Relaxed crystal structures

ZrCo4Zn (F-43m), relaxed in r2SCAN:
{"group": "F-43m", "cell": {"a": 6.778}, "sites": [["Zr", "4a", 0, 0, 0], ["Co", "16e", 0.6252, 0.6252, 0.6252], ["Zn", "4c", 0.25, 0.25, 0.25]]}

Co2SeS3 (R-3), relaxed in r2SCAN:
{"group": "R-3", "cell": {"a": 7.963, "c": 9.752}, "sites": [["Co", "3a", 0, 0, 0], ["Co", "9e", 0.5, 0, 0], ["Se", "6c", 0, 0, 0.3788], ["S", "18f", 0.907, 0.3108, 0.203]]}

KCo2S2 (I4/mmm), relaxed in r2SCAN:
{"group": "I4/mmm", "cell": {"a": 3.668, "c": 13.709}, "sites": [["K", "2a", 0, 0, 0], ["Co", "4d", 0, 0.5, 0.25], ["S", "4e", 0, 0, 0.3549]]}

Co3SeS (R3), relaxed in r2SCAN:
{"group": "R3", "cell": {"a": 6.009, "c": 7.28}, "sites": [["Co", "9b", 0.2678, 0.0299, 0.49], ["S", "3a", 0, 0, 0.2505], ["Se", "3a", 0, 0, 0.7638]]}

Co8Se3S13 (R3), relaxed in r2SCAN:
{"group": "R3", "cell": {"a": 7.921, "c": 19.378}, "sites": [["Co", "3a", 0, 0, 0.001], ["Co", "3a", 0, 0, 0.5061], ["Co", "9b", 0.4973, 0.0029, -0.0008], ["Co", "9b", 0.4939, -0.0019, 0.5026], ["S", "3a", 0, 0, 0.1966], ["S", "3a", 0, 0, 0.3046], ["S", "3a", 0, 0, 0.6964], ["S", "3a", 0, 0, 0.8059], ["Se", "9b", 0.0907, 0.6806, 0.1041], ["S", "9b", 0.0917, 0.6845, 0.6031], ["S", "9b", 0.9038, 0.3096, 0.9005], ["S", "9b", 0.9106, 0.3222, 0.3984]]}

NaCo2S2 (Pnma), relaxed in r2SCAN:
{"group": "Pnma", "cell": {"a": 9.065, "b": 3.673, "c": 9.765}, "sites": [["Na", "4c", 0.2466, 0.75, 0.3121], ["Co", "4c", 0.0415, 0.25, 0.1016], ["Co", "4c", 0.4219, 0.75, 0.0398], ["S", "4c", 0.4801, 0.25, 0.1736], ["S", "4c", 0.1681, 0.75, 0.0325]]}

Co8Se3S13 (P1), relaxed in r2SCAN:
{"group": "P1", "cell": {"a": 5.597, "b": 5.603, "c": 11.199, "alpha": 89.94, "beta": 90.08, "gamma": 89.95}, "sites": [["Co", "1a", 0, 0, 0], ["Co", "1a", 0.5008, 0.5021, -0.0043], ["Co", "1a", 0.4922, -0.0089, 0.2517], ["Co", "1a", -0.0092, 0.5125, 0.2464], ["Co", "1a", -0.0007, 0.0108, 0.5102], ["Co", "1a", 0.5093, 0.5015, 0.5057], ["Co", "1a", 0.4995, 0.0013, 0.7529], ["Co", "1a", -0.0014, 0.5007, 0.7536], ["Se", "1a", 0.3816, 0.386, 0.1924], ["Se", "1a", 0.8814, 0.1211, 0.3092], ["Se", "1a", 0.1161, 0.6215, 0.4465], ["S", "1a", 0.6153, 0.6188, 0.3091], ["S", "1a", 0.1114, 0.8861, 0.1917], ["S", "1a", 0.8866, 0.3888, 0.5641], ["S", "1a", 0.6096, 0.8954, 0.5604], ["S", "1a", 0.3903, 0.1119, 0.4517], ["S", "1a", 0.3904, 0.393, 0.6989], ["S", "1a", 0.608, 0.6099, 0.8058], ["S", "1a", 0.8907, 0.1094, 0.8081], ["S", "1a", 0.1085, 0.8942, 0.7003], ["S", "1a", 0.1079, 0.6087, 0.9442], ["S", "1a", 0.8877, 0.3949, 0.0528], ["S", "1a", 0.6081, 0.89, 0.0533], ["S", "1a", 0.3922, 0.1083, 0.9453]]}

Co8Se3S13 (Pm), relaxed in r2SCAN:
{"group": "Pm", "cell": {"a": 4.585, "b": 14.051, "c": 5.576, "beta": 89.97}, "sites": [["Co", "1a", 0, 0, 0], ["Co", "2c", 0.0017, 0.2508, -0.0001], ["Co", "1b", 0.0114, 0.5, 0.0083], ["Co", "2c", 0.516, 0.1259, 0.5137], ["Co", "2c", 0.5149, 0.3791, 0.5108], ["Se", "1a", 0.2028, 0, 0.3878], ["Se", "2c", 0.2028, 0.252, 0.3879], ["S", "1b", 0.2007, 0.5, 0.3942], ["S", "1a", 0.8058, 0, 0.6302], ["S", "2c", 0.8062, 0.2517, 0.63], ["S", "1b", 0.8271, 0.5, 0.623], ["S", "2c", 0.6936, 0.1258, 0.1211], ["S", "2c", 0.6971, 0.3768, 0.1212], ["S", "2c", 0.3159, 0.1257, 0.8919], ["S", "2c", 0.3223, 0.3774, 0.8934]]}
